Relaxed structures from a DFT study of SF6 adsorbed on bare NiAl(110)

They can include metastable forms and reference structures, such as a clean host or a free molecule. Learned potentials proposed many of the starting structures, and made any amorphous part.

A slab (Al32F6Ni32S), relaxed in r2SCAN+rVV10 with the first 32 atoms held:
71
Lattice="11.4299 0 0 -5.7149 8.0822 0 0 0 27" pbc="T T F"
Al 1.429 0 5
Al 4.286 0 5
Al 7.144 0 5
Al 10.001 0 5
Ni 0 2.021 5
Ni 2.857 2.021 5
Ni 5.715 2.021 5
Ni 8.572 2.021 5
Al -1.429 4.041 5
Al 1.429 4.041 5
Al 4.286 4.041 5
Al 7.144 4.041 5
Ni -2.857 6.062 5
Ni 0 6.062 5
Ni 2.857 6.062 5
Ni 5.715 6.062 5
Ni 0 0 7.021
Ni 2.857 0 7.021
Ni 5.715 0 7.021
Ni 8.572 0 7.021
Al -1.429 2.021 7.021
Al 1.429 2.021 7.021
Al 4.286 2.021 7.021
Al 7.144 2.021 7.021
Ni -2.857 4.041 7.021
Ni 0 4.041 7.021
Ni 2.857 4.041 7.021
Ni 5.715 4.041 7.021
Al -4.286 6.062 7.021
Al -1.429 6.062 7.021
Al 1.429 6.062 7.021
Al 4.286 6.062 7.021
Al 1.428 0 9.042
Al 4.286 0 9.041
Al 7.144 0 9.042
Al 10.001 0 9.043
Ni 0 2.021 9.014
Ni 2.856 2.021 9.012
Ni 5.716 2.021 9.012
Ni 8.573 2.021 9.014
Al -1.428 4.041 9.042
Al 1.428 4.041 9.042
Al 4.286 4.042 9.041
Al 7.144 4.041 9.042
Ni -2.858 6.062 9.013
Ni 0.001 6.061 9.013
Ni 2.858 6.062 9.014
Ni 5.715 6.062 9.014
Ni 0.001 0 10.947
Ni 2.858 0 10.946
Ni 5.715 0 10.946
Ni 8.571 0 10.947
Ni -2.858 4.041 10.947
Ni 0 4.041 10.947
Ni 2.858 4.041 10.946
Ni 5.715 4.041 10.946
Al -1.429 2.02 11.142
Al 1.429 2.021 11.143
Al 4.286 2.022 11.133
Al 7.143 2.021 11.142
Al -4.286 6.061 11.142
Al -1.428 6.06 11.137
Al 1.429 6.061 11.142
Al 4.286 6.062 11.143
F -2.426 7.793 14.45
F -0.205 7.953 14.406
F 4.263 1.715 14.491
S 4.374 0.401 15.36
F -1.23 7.174 16.224
F 3.239 0.936 16.309
F 5.458 1.095 16.265

A slab (Al32F6Ni32S), relaxed in r2SCAN+rVV10 with the first 32 atoms held:
71
Lattice="11.4299 0 0 -5.7149 8.0822 0 0 0 27" pbc="T T F"
Al 1.429 0 5
Al 4.286 0 5
Al 7.144 0 5
Al 10.001 0 5
Ni 0 2.021 5
Ni 2.857 2.021 5
Ni 5.715 2.021 5
Ni 8.572 2.021 5
Al -1.429 4.041 5
Al 1.429 4.041 5
Al 4.286 4.041 5
Al 7.144 4.041 5
Ni -2.857 6.062 5
Ni 0 6.062 5
Ni 2.857 6.062 5
Ni 5.715 6.062 5
Ni 0 0 7.021
Ni 2.857 0 7.021
Ni 5.715 0 7.021
Ni 8.572 0 7.021
Al -1.429 2.021 7.021
Al 1.429 2.021 7.021
Al 4.286 2.021 7.021
Al 7.144 2.021 7.021
Ni -2.857 4.041 7.021
Ni 0 4.041 7.021
Ni 2.857 4.041 7.021
Ni 5.715 4.041 7.021
Al -4.286 6.062 7.021
Al -1.429 6.062 7.021
Al 1.429 6.062 7.021
Al 4.286 6.062 7.021
Al 1.429 0 9.042
Al 4.286 0 9.042
Al 7.144 0 9.042
Al 10.001 0 9.042
Ni 0 2.021 9.014
Ni 2.857 2.021 9.014
Ni 5.714 2.02 9.012
Ni 8.573 2.02 9.013
Al -1.428 4.041 9.041
Al 1.429 4.041 9.043
Al 4.286 4.041 9.042
Al 7.144 4.041 9.041
Ni -2.857 6.062 9.013
Ni 0 6.062 9.014
Ni 2.857 6.062 9.014
Ni 5.714 6.062 9.012
Ni 0 0 10.947
Ni 2.858 0 10.947
Ni 5.715 0 10.947
Ni 8.572 0 10.947
Ni -2.857 4.041 10.944
Ni -0.002 4.041 10.947
Ni 2.859 4.041 10.947
Ni 5.715 4.041 10.946
Al -1.429 2.02 11.143
Al 1.429 2.021 11.143
Al 4.286 2.02 11.142
Al 7.144 2.019 11.136
Al -4.286 6.063 11.135
Al -1.429 6.062 11.142
Al 1.429 6.061 11.142
Al 4.286 6.062 11.142
F 5.826 4.115 14.396
F 7.743 2.985 14.5
F -3.669 5.213 14.508
S 7.058 4.101 15.378
F 6.357 2.99 16.244
F 6.375 5.217 16.252
F 8.291 4.088 16.355

A slab (Al32F6Ni32S), relaxed in r2SCAN+rVV10 with the first 32 atoms held:
71
Lattice="11.4299 0 0 -5.7149 8.0822 0 0 0 27" pbc="T T F"
Al 1.429 0 5
Al 4.286 0 5
Al 7.144 0 5
Al 10.001 0 5
Ni 0 2.021 5
Ni 2.857 2.021 5
Ni 5.715 2.021 5
Ni 8.572 2.021 5
Al -1.429 4.041 5
Al 1.429 4.041 5
Al 4.286 4.041 5
Al 7.144 4.041 5
Ni -2.857 6.062 5
Ni 0 6.062 5
Ni 2.857 6.062 5
Ni 5.715 6.062 5
Ni 0 0 7.021
Ni 2.857 0 7.021
Ni 5.715 0 7.021
Ni 8.572 0 7.021
Al -1.429 2.021 7.021
Al 1.429 2.021 7.021
Al 4.286 2.021 7.021
Al 7.144 2.021 7.021
Ni -2.857 4.041 7.021
Ni 0 4.041 7.021
Ni 2.857 4.041 7.021
Ni 5.715 4.041 7.021
Al -4.286 6.062 7.021
Al -1.429 6.062 7.021
Al 1.429 6.062 7.021
Al 4.286 6.062 7.021
Al 1.429 0 9.042
Al 4.286 0 9.042
Al 7.144 0 9.042
Al 10.001 0.001 9.042
Ni 0 2.021 9.014
Ni 2.856 2.021 9.012
Ni 5.716 2.021 9.012
Ni 8.572 2.021 9.015
Al -1.429 4.042 9.043
Al 1.428 4.042 9.042
Al 4.286 4.042 9.041
Al 7.144 4.042 9.041
Ni -2.857 6.062 9.014
Ni 0 6.062 9.014
Ni 2.857 6.062 9.013
Ni 5.715 6.062 9.013
Ni 0 0.001 10.947
Ni 2.858 0.001 10.947
Ni 5.715 0.001 10.947
Ni 8.572 0.001 10.947
Ni -2.859 4.042 10.947
Ni 0.001 4.042 10.947
Ni 2.858 4.042 10.946
Ni 5.716 4.042 10.944
Al -1.429 2.022 11.142
Al 1.429 2.021 11.143
Al 4.286 2.02 11.134
Al 7.143 2.021 11.143
Al -4.286 6.063 11.141
Al -1.429 6.062 11.143
Al 1.429 6.063 11.143
Al 4.286 6.064 11.136
F 3.083 4.085 14.445
F 5.222 4.707 14.439
F 4.691 2.543 14.494
S 4.327 3.804 15.37
F 3.964 5.062 16.242
F 3.434 2.9 16.297
F 5.571 3.521 16.29

A slab (Al32F6Ni32S), relaxed in r2SCAN+rVV10 with the first 32 atoms held:
71
Lattice="11.4299 0 0 -5.7149 8.0822 0 0 0 27" pbc="T T F"
Al 1.429 0 5
Al 4.286 0 5
Al 7.144 0 5
Al 10.001 0 5
Ni 0 2.021 5
Ni 2.857 2.021 5
Ni 5.715 2.021 5
Ni 8.572 2.021 5
Al -1.429 4.041 5
Al 1.429 4.041 5
Al 4.286 4.041 5
Al 7.144 4.041 5
Ni -2.857 6.062 5
Ni 0 6.062 5
Ni 2.857 6.062 5
Ni 5.715 6.062 5
Ni 0 0 7.021
Ni 2.857 0 7.021
Ni 5.715 0 7.021
Ni 8.572 0 7.021
Al -1.429 2.021 7.021
Al 1.429 2.021 7.021
Al 4.286 2.021 7.021
Al 7.144 2.021 7.021
Ni -2.857 4.041 7.021
Ni 0 4.041 7.021
Ni 2.857 4.041 7.021
Ni 5.715 4.041 7.021
Al -4.286 6.062 7.021
Al -1.429 6.062 7.021
Al 1.429 6.062 7.021
Al 4.286 6.062 7.021
Al 1.429 0.001 9.041
Al 4.286 0.001 9.043
Al 7.143 0.001 9.042
Al 10.001 0.001 9.041
Ni 0 2.021 9.013
Ni 2.858 2.021 9.014
Ni 5.715 2.021 9.014
Ni 8.572 2.021 9.013
Al -1.429 4.042 9.043
Al 1.428 4.042 9.042
Al 4.286 4.041 9.042
Al 7.144 4.041 9.042
Ni -2.857 6.062 9.013
Ni 0 6.062 9.015
Ni 2.856 6.062 9.013
Ni 5.715 6.062 9.012
Ni 0 0 10.944
Ni 2.856 0.001 10.947
Ni 5.715 0.001 10.947
Ni 8.573 0 10.946
Ni -2.858 4.042 10.947
Ni 0 4.042 10.947
Ni 2.858 4.042 10.947
Ni 5.715 4.042 10.946
Al -1.43 2.022 11.14
Al 1.429 2.022 11.141
Al 4.286 2.021 11.143
Al 7.144 2.021 11.143
Al -4.286 6.062 11.138
Al -1.43 6.062 11.143
Al 1.429 6.062 11.143
Al 4.286 6.061 11.135
F -0.238 0.354 14.401
F 4.349 6.518 14.509
F 6.577 6.506 14.563
S 5.447 7.219 15.4
F 4.316 7.929 16.232
F -4.887 7.918 16.286
F 5.416 6.001 16.394

A slab (Al32F6Ni32S), relaxed in r2SCAN+rVV10 with the first 32 atoms held:
71
Lattice="11.4299 0 0 -5.7149 8.0822 0 0 0 27" pbc="T T F"
Al 1.429 0 5
Al 4.286 0 5
Al 7.144 0 5
Al 10.001 0 5
Ni 0 2.021 5
Ni 2.857 2.021 5
Ni 5.715 2.021 5
Ni 8.572 2.021 5
Al -1.429 4.041 5
Al 1.429 4.041 5
Al 4.286 4.041 5
Al 7.144 4.041 5
Ni -2.857 6.062 5
Ni 0 6.062 5
Ni 2.857 6.062 5
Ni 5.715 6.062 5
Ni 0 0 7.021
Ni 2.857 0 7.021
Ni 5.715 0 7.021
Ni 8.572 0 7.021
Al -1.429 2.021 7.021
Al 1.429 2.021 7.021
Al 4.286 2.021 7.021
Al 7.144 2.021 7.021
Ni -2.857 4.041 7.021
Ni 0 4.041 7.021
Ni 2.857 4.041 7.021
Ni 5.715 4.041 7.021
Al -4.286 6.062 7.021
Al -1.429 6.062 7.021
Al 1.429 6.062 7.021
Al 4.286 6.062 7.021
Al 1.449 0.005 9.012
Al 7.126 0 9.002
Ni -0.029 2.021 9.045
Ni 2.87 2.027 8.982
Ni 5.719 2.016 8.995
Ni 8.586 2.018 9.042
Al -1.432 4.043 9.026
Al 1.421 4.034 9.009
Al 4.292 4.047 9.031
Al 7.149 4.036 9.026
Ni -0.005 6.059 8.992
Ni 2.865 6.056 9.042
Al -1.42 8.079 9.017
Al 4.275 8.076 9.047
Ni -2.878 6.062 9.05
Ni 5.732 6.06 9.118
Ni 2.902 0.006 10.898
Ni 5.713 0.004 10.925
Ni 8.485 0.001 10.879
Ni -2.845 4.027 10.912
Ni 0.004 4.02 10.905
Ni 2.831 4.032 10.895
Ni 5.727 4.042 10.901
Ni -5.671 8.076 10.852
Al 1.464 2.012 11.096
Al 4.294 2.036 11.127
Al 7.123 2.038 11.144
Al -1.407 6.042 11.125
Al 1.388 6.048 11.11
Al 4.242 6.047 11.295
Al 9.999 2.01 11.385
Al -4.243 6.045 11.395
F 10.188 1.669 13.073
F 4.134 6.141 13.064
F -4.337 6.343 13.093
S 5.241 7.645 14.191
F 3.882 7.975 14.846
F 0.357 0.572 15.048
F 5.54 6.451 15.124

A slab (Al32F6Ni32S), relaxed in r2SCAN+rVV10 with the first 32 atoms held:
71
Lattice="11.4299 0 0 -5.7149 8.0822 0 0 0 27" pbc="T T F"
Al 1.429 0 5
Al 4.286 0 5
Al 7.144 0 5
Al 10.001 0 5
Ni 0 2.021 5
Ni 2.857 2.021 5
Ni 5.715 2.021 5
Ni 8.572 2.021 5
Al -1.429 4.041 5
Al 1.429 4.041 5
Al 4.286 4.041 5
Al 7.144 4.041 5
Ni -2.857 6.062 5
Ni 0 6.062 5
Ni 2.857 6.062 5
Ni 5.715 6.062 5
Ni 0 0 7.021
Ni 2.857 0 7.021
Ni 5.715 0 7.021
Ni 8.572 0 7.021
Al -1.429 2.021 7.021
Al 1.429 2.021 7.021
Al 4.286 2.021 7.021
Al 7.144 2.021 7.021
Ni -2.857 4.041 7.021
Ni 0 4.041 7.021
Ni 2.857 4.041 7.021
Ni 5.715 4.041 7.021
Al -4.286 6.062 7.021
Al -1.429 6.062 7.021
Al 1.429 6.062 7.021
Al 4.286 6.062 7.021
Al 1.43 0.001 8.981
Al 4.281 0.016 9.035
Ni -0.018 2.007 8.954
Ni 8.575 2.026 8.976
Ni 5.713 2.055 9.038
Al -1.434 4.044 9.003
Al 1.428 4.044 9.044
Al 7.174 4.051 9.002
Ni -2.849 6.067 8.995
Al 1.448 8.08 8.962
Al 4.275 8.071 9.03
Ni 2.874 2.049 9.121
Al 4.266 4.052 9.117
Ni -0.013 6.067 9.076
Ni 5.703 6.056 9.072
Ni 2.865 6.033 9.154
Ni 5.821 0.116 10.803
Ni 8.506 0.009 10.89
Ni -0.054 3.955 10.867
Ni -2.808 4.056 10.924
Ni 5.849 4.056 10.886
Ni -5.678 8.073 10.874
Ni -2.926 8.062 10.884
Al 1.333 1.966 11.054
Al 9.982 1.979 11.126
Al 7.22 2.064 11.143
Al -4.228 6.06 11.146
Al 4.34 2.032 11.215
Ni 2.675 4.051 11.216
Al -1.435 6.076 11.193
Al 1.314 6.126 11.183
Al 4.311 6.12 11.293
F -0.1 6.184 12.498
F 4.226 1.609 12.857
F 4.411 6.189 12.983
S 2.72 4.006 13.172
F 1.893 2.889 13.931
F 2.026 5.155 14.008
F 3.914 3.894 14.189

A slab (Al32F6Ni32S), relaxed in rev-vdW-DF2 with the first 32 atoms held:
71
Lattice="11.5225 0 0 -5.7612 8.1476 0 0 0 27.2187" pbc="T T F"
Al 1.441 0 5.04
Al 4.321 0 5.04
Al 7.202 0 5.04
Al 10.082 0 5.04
Ni 0 2.037 5.04
Ni 2.88 2.037 5.04
Ni 5.761 2.037 5.04
Ni 8.641 2.037 5.04
Al -1.441 4.074 5.04
Al 1.441 4.074 5.04
Al 4.321 4.074 5.04
Al 7.202 4.074 5.04
Ni -2.88 6.111 5.04
Ni 0 6.111 5.04
Ni 2.88 6.111 5.04
Ni 5.761 6.111 5.04
Ni 0 0 7.078
Ni 2.88 0 7.078
Ni 5.761 0 7.078
Ni 8.641 0 7.078
Al -1.441 2.037 7.078
Al 1.441 2.037 7.078
Al 4.321 2.037 7.078
Al 7.202 2.037 7.078
Ni -2.88 4.074 7.078
Ni 0 4.074 7.078
Ni 2.88 4.074 7.078
Ni 5.761 4.074 7.078
Al -4.321 6.111 7.078
Al -1.441 6.111 7.078
Al 1.441 6.111 7.078
Al 4.321 6.111 7.078
Al 1.439 0 9.117
Al 4.321 0 9.117
Al 7.202 0 9.117
Al 10.082 0 9.118
Ni 0 2.037 9.083
Ni 2.879 2.037 9.081
Ni 5.762 2.037 9.081
Ni 8.642 2.037 9.083
Al -1.44 4.074 9.118
Al 1.44 4.074 9.118
Al 4.321 4.074 9.117
Al 7.202 4.074 9.118
Ni -2.881 6.111 9.082
Ni 0.001 6.111 9.082
Ni 2.881 6.111 9.083
Ni 5.761 6.111 9.083
Ni 0.001 0 11.04
Ni 2.88 0 11.037
Ni 5.762 0 11.037
Ni 8.641 0 11.04
Ni -2.881 4.074 11.04
Ni 0 4.074 11.04
Ni 2.88 4.074 11.04
Ni 5.761 4.074 11.039
Al -1.44 2.037 11.243
Al 1.44 2.037 11.243
Al 4.321 2.039 11.234
Al 7.201 2.037 11.243
Al -4.321 6.111 11.243
Al -1.44 6.11 11.238
Al 1.44 6.111 11.243
Al 4.321 6.111 11.243
F -0.259 7.955 14.541
F 4.302 1.716 14.629
F -2.511 7.868 14.611
S 4.381 0.388 15.517
F 5.511 1.059 16.417
F -1.302 7.212 16.399
F 3.26 0.972 16.487

A slab (Al32F6Ni32S), relaxed in vdW-DF2 with the first 32 atoms held:
71
Lattice="11.7522 0 0 -5.8761 8.3101 0 0 0 27.7614" pbc="T T F"
Al 1.469 0 5.141
Al 4.407 0 5.141
Al 7.346 0 5.141
Al 10.283 0 5.141
Ni 0 2.078 5.141
Ni 2.938 2.078 5.141
Ni 5.876 2.078 5.141
Ni 8.814 2.078 5.141
Al -1.469 4.155 5.141
Al 1.469 4.155 5.141
Al 4.407 4.155 5.141
Al 7.346 4.155 5.141
Ni -2.938 6.233 5.141
Ni 0 6.233 5.141
Ni 2.938 6.233 5.141
Ni 5.876 6.233 5.141
Ni 0 0 7.219
Ni 2.938 0 7.219
Ni 5.876 0 7.219
Ni 8.814 0 7.219
Al -1.469 2.078 7.219
Al 1.469 2.078 7.219
Al 4.407 2.078 7.219
Al 7.346 2.078 7.219
Ni -2.938 4.155 7.219
Ni 0 4.155 7.219
Ni 2.938 4.155 7.219
Ni 5.876 4.155 7.219
Al -4.407 6.233 7.219
Al -1.469 6.233 7.219
Al 1.469 6.233 7.219
Al 4.407 6.233 7.219
Ni 0 2.079 9.236
Ni 8.819 2.075 9.228
Ni 2.944 6.235 9.23
Ni 5.876 6.231 9.236
Al 1.448 0.002 9.27
Al 4.41 0 9.343
Al 10.292 0 9.287
Ni 2.95 2.079 9.297
Ni 5.859 2.076 9.305
Al -1.468 4.156 9.302
Al 1.468 4.157 9.272
Al 4.405 4.155 9.302
Al 7.344 4.153 9.274
Ni -2.927 6.233 9.29
Ni -0.017 6.234 9.309
Al 1.481 8.309 9.287
Ni 5.941 0.002 11.237
Ni 8.86 0.003 11.236
Ni 5.893 4.149 11.233
Ni 0.018 4.164 11.231
Ni 2.917 4.154 11.226
Ni 8.795 4.157 11.227
Ni -3.027 8.308 11.206
Ni 5.862 8.309 11.258
Al 7.39 2.089 11.447
Al -1.462 2.099 11.474
Al 1.43 2.085 11.466
Al 1.515 6.222 11.453
Al 4.405 6.213 11.476
Al 7.306 6.226 11.459
Al 4.384 2.1 11.751
Al -1.486 6.212 11.751
F 4.347 1.986 13.471
F -1.536 6.322 13.471
F 0.771 8.309 13.842
S -0.602 8.309 15.095
F 6.041 1.212 15.814
F 0.165 7.095 15.813
F -1.764 8.309 16.331

A slab (Al32F6Ni32S), relaxed in rev-vdW-DF2 with the first 32 atoms held:
71
Lattice="11.5225 0 0 -5.7612 8.1476 0 0 0 27.2187" pbc="T T F"
Al 1.441 0 5.04
Al 4.321 0 5.04
Al 7.202 0 5.04
Al 10.082 0 5.04
Ni 0 2.037 5.04
Ni 2.88 2.037 5.04
Ni 5.761 2.037 5.04
Ni 8.641 2.037 5.04
Al -1.441 4.074 5.04
Al 1.441 4.074 5.04
Al 4.321 4.074 5.04
Al 7.202 4.074 5.04
Ni -2.88 6.111 5.04
Ni 0 6.111 5.04
Ni 2.88 6.111 5.04
Ni 5.761 6.111 5.04
Ni 0 0 7.078
Ni 2.88 0 7.078
Ni 5.761 0 7.078
Ni 8.641 0 7.078
Al -1.441 2.037 7.078
Al 1.441 2.037 7.078
Al 4.321 2.037 7.078
Al 7.202 2.037 7.078
Ni -2.88 4.074 7.078
Ni 0 4.074 7.078
Ni 2.88 4.074 7.078
Ni 5.761 4.074 7.078
Al -4.321 6.111 7.078
Al -1.441 6.111 7.078
Al 1.441 6.111 7.078
Al 4.321 6.111 7.078
Ni -0.012 2.023 9.025
Ni 8.646 2.041 9.045
Al 1.465 8.144 9.029
Al 4.313 0.012 9.104
Ni 5.754 2.074 9.108
Al -1.444 4.076 9.079
Al 1.441 4.078 9.118
Al 7.234 4.081 9.073
Ni -2.876 6.113 9.058
Ni 5.744 6.102 9.146
Al -4.324 8.145 9.051
Al 4.31 8.137 9.102
Ni 2.895 2.066 9.194
Al 4.297 4.082 9.202
Ni -0.01 6.114 9.159
Ni 2.891 6.078 9.227
Ni 5.87 0.117 10.874
Ni 8.578 0.005 10.979
Ni -0.048 3.978 10.956
Ni -2.83 4.085 11.016
Ni 5.901 4.083 10.972
Ni -5.73 8.138 10.961
Ni -2.95 8.12 10.964
Al 1.353 1.972 11.167
Al 10.062 1.991 11.231
Al 7.279 2.075 11.246
Al -4.267 6.106 11.249
Al 4.368 2.032 11.316
Ni 2.665 4.087 11.322
Al -1.455 6.128 11.3
Al 1.317 6.181 11.305
Al 4.343 6.169 11.388
F -0.137 6.224 12.627
F 4.336 1.702 12.992
F 4.477 6.195 13.091
S 2.724 4.042 13.323
F 1.836 2.903 14.046
F 1.977 5.211 14.141
F 3.873 3.923 14.445

A slab (Al32F6Ni32S), relaxed in vdW-DF2 with the first 32 atoms held:
71
Lattice="11.7522 0 0 -5.8761 8.3101 0 0 0 27.7614" pbc="T T F"
Al 1.469 0 5.141
Al 4.407 0 5.141
Al 7.346 0 5.141
Al 10.283 0 5.141
Ni 0 2.078 5.141
Ni 2.938 2.078 5.141
Ni 5.876 2.078 5.141
Ni 8.814 2.078 5.141
Al -1.469 4.155 5.141
Al 1.469 4.155 5.141
Al 4.407 4.155 5.141
Al 7.346 4.155 5.141
Ni -2.938 6.233 5.141
Ni 0 6.233 5.141
Ni 2.938 6.233 5.141
Ni 5.876 6.233 5.141
Ni 0 0 7.219
Ni 2.938 0 7.219
Ni 5.876 0 7.219
Ni 8.814 0 7.219
Al -1.469 2.078 7.219
Al 1.469 2.078 7.219
Al 4.407 2.078 7.219
Al 7.346 2.078 7.219
Ni -2.938 4.155 7.219
Ni 0 4.155 7.219
Ni 2.938 4.155 7.219
Ni 5.876 4.155 7.219
Al -4.407 6.233 7.219
Al -1.469 6.233 7.219
Al 1.469 6.233 7.219
Al 4.407 6.233 7.219
Al 7.363 0.004 9.234
Ni 0 2.056 9.215
Ni 8.823 2.075 9.221
Ni -2.938 6.239 9.22
Al 4.405 0.002 9.28
Ni 2.95 2.094 9.31
Ni 5.857 2.126 9.276
Al -1.48 4.16 9.262
Al 1.466 4.16 9.283
Al 7.378 4.162 9.257
Ni 2.945 6.22 9.305
Ni 5.854 6.224 9.318
Al -4.41 8.301 9.261
Al 4.403 8.304 9.296
Al 4.372 4.166 9.407
Ni 0.001 6.232 9.37
Ni 5.94 0.141 11.118
Ni -0.064 4.017 11.161
Ni -2.895 4.17 11.249
Ni 6.024 4.175 11.194
Ni -5.859 8.298 11.218
Ni -2.95 8.298 11.209
Ni 2.89 8.29 11.222
Al 1.436 2.031 11.421
Ni 2.756 4.189 11.391
Al 10.255 2.02 11.481
Al 7.422 2.104 11.469
Al -4.342 6.245 11.477
Al 4.421 2.079 11.636
Al -1.483 6.248 11.564
Al 1.385 6.276 11.582
Al 4.401 6.27 11.7
F -0.104 6.279 12.863
F 4.499 2.172 13.365
F 4.552 6.09 13.415
S 2.991 4.108 14.082
F 1.893 2.904 14.284
F 1.99 5.352 14.412
F 3.328 3.986 15.818
